Relaxed structures: Pm-3m KMgF3(100) on I4/mmm K2HgO2(001)

1 cell of KMgF3(100) on 1 of K2HgO2(001), with [001] along [010]; the film is strained by −2.4% and −2.4% in the plane and +1.7% along its normal. The learned potential PET-MAD placed the film on the substrate, for up to three pairs of terminations. DFT then relaxed up to 6 Å on each side of the interface, with the rest of the substrate held and the rest of the film rigid, and the same atoms of each slab alone.

The interface (15 F, 3 Hg, 11 K, 5 Mg and 6 O atoms), relaxed in r2SCAN+rVV10:
40
Lattice="3.856 0 0 0 3.856 0 0 0 51.84" pbc="T T F"
K 1.935 1.931 6.647
O 0.008 0.003 7.068
Hg 0.004 0.003 9.043
O 3.851 3.855 11.014
K 1.928 1.928 11.399
K 0 0 13.638
O 1.928 1.928 14.029
Hg 1.928 1.928 16.016
O 1.928 1.928 18.002
K 0 0 18.393
K 1.928 1.928 20.632
O 0.001 0 21.022
Hg 3.836 0.003 22.985
O 3.813 0.007 24.941
K 1.889 1.934 25.28
F 1.887 0.007 27.128
Mg 3.815 0.007 27.062
F 3.815 1.935 27.128
F 3.814 0.007 29.104
K 1.886 1.935 29.132
F 1.885 0.008 31.125
Mg 3.813 0.007 31.12
F 3.813 1.936 31.125
F 3.813 0.008 33.136
K 1.885 1.936 33.136
F 1.885 0.008 35.144
Mg 3.813 0.008 35.144
F 3.813 1.936 35.144
F 3.813 0.008 37.153
K 1.885 1.936 37.153
F 1.885 0.008 39.161
Mg 3.813 0.008 39.161
F 3.813 1.936 39.161
F 3.811 0.007 41.172
K 1.88 1.931 41.168
F 1.883 0.008 43.18
Mg 3.811 0.008 43.19
F 3.811 1.936 43.179
F 3.811 0.008 45.201
K 1.885 1.935 45.155

The strained slab of Pm-3m KMgF3(100) alone (15 F, 5 K and 5 Mg atoms), relaxed in r2SCAN+rVV10:
25
Lattice="3.856 0 0 0 3.856 0 0 0 32" pbc="T T F"
F 1.875 0.011 6.919
F 3.801 1.941 6.918
Mg 3.803 0.013 7.041
K 1.879 1.938 8.945
F 3.805 0.011 9.002
F 1.881 0.009 11
Mg 3.81 0.01 11.011
F 3.809 1.938 11.002
F 3.807 0.01 13.017
K 1.879 1.938 13.017
F 1.879 0.01 15.025
Mg 3.807 0.01 15.025
F 3.807 1.938 15.025
F 3.807 0.01 17.033
K 1.879 1.938 17.033
F 1.879 0.01 19.042
Mg 3.807 0.01 19.042
F 3.807 1.938 19.042
K 1.875 1.933 21.049
F 3.806 0.009 21.053
F 1.878 0.01 23.061
Mg 3.806 0.01 23.071
F 3.806 1.938 23.06
K 1.879 1.937 25.036
F 3.806 0.01 25.082

The interface (15 F, 3 Hg, 11 K, 5 Mg and 6 O atoms), relaxed in r2SCAN+rVV10:
40
Lattice="3.856 0 0 0 3.856 0 0 0 53.76" pbc="T T F"
K 1.935 1.931 7.247
O 0.008 0.003 7.668
Hg 0.004 0.003 9.643
O 3.851 3.855 11.613
K 1.928 1.928 11.999
K 0 0 14.238
O 1.928 1.928 14.629
Hg 1.928 1.928 16.616
O 1.928 1.928 18.602
K 0 0 18.993
K 1.928 1.928 21.232
O 0 0 21.628
Hg 3.85 3.841 23.596
O 3.843 3.826 25.564
K 1.916 1.901 25.858
F 1.909 1.858 28.372
K 3.836 3.791 28.359
Mg 1.909 1.857 30.372
F 3.838 1.857 30.374
F 1.909 3.785 30.374
F 1.909 1.855 32.387
K 3.839 3.781 32.387
Mg 1.91 1.854 34.399
F 3.838 1.854 34.399
F 1.91 3.782 34.399
F 1.91 1.854 36.407
K 3.838 3.782 36.407
Mg 1.91 1.854 38.416
F 3.838 1.854 38.416
F 1.91 3.782 38.416
F 1.91 1.854 40.424
K 3.838 3.782 40.424
Mg 1.911 1.857 42.43
F 3.838 1.855 42.44
F 1.906 3.784 42.438
F 1.908 1.855 44.436
K 3.836 3.782 44.487
Mg 1.908 1.855 46.397
F 3.836 1.854 46.514
F 1.902 3.782 46.517

The strained slab of Pm-3m KMgF3(100) alone (15 F, 5 K and 5 Mg atoms), relaxed in r2SCAN+rVV10:
25
Lattice="3.856 0 0 0 3.856 0 0 0 32" pbc="T T F"
F 1.909 1.851 6.922
K 3.838 3.778 6.971
Mg 1.909 1.851 8.925
F 3.837 1.851 8.942
F 1.909 3.779 8.943
F 1.91 1.851 10.946
K 3.838 3.778 10.953
Mg 1.911 1.851 12.961
F 3.839 1.851 12.961
F 1.911 3.779 12.961
F 1.911 1.851 14.969
K 3.839 3.779 14.969
Mg 1.911 1.851 16.977
F 3.839 1.851 16.977
F 1.911 3.779 16.977
F 1.911 1.851 18.985
K 3.839 3.779 18.985
Mg 1.912 1.854 20.991
F 3.838 1.851 21.001
F 1.907 3.78 20.999
F 1.909 1.852 22.997
K 3.837 3.779 23.049
Mg 1.909 1.851 24.959
F 3.837 1.851 25.076
F 1.903 3.779 25.079
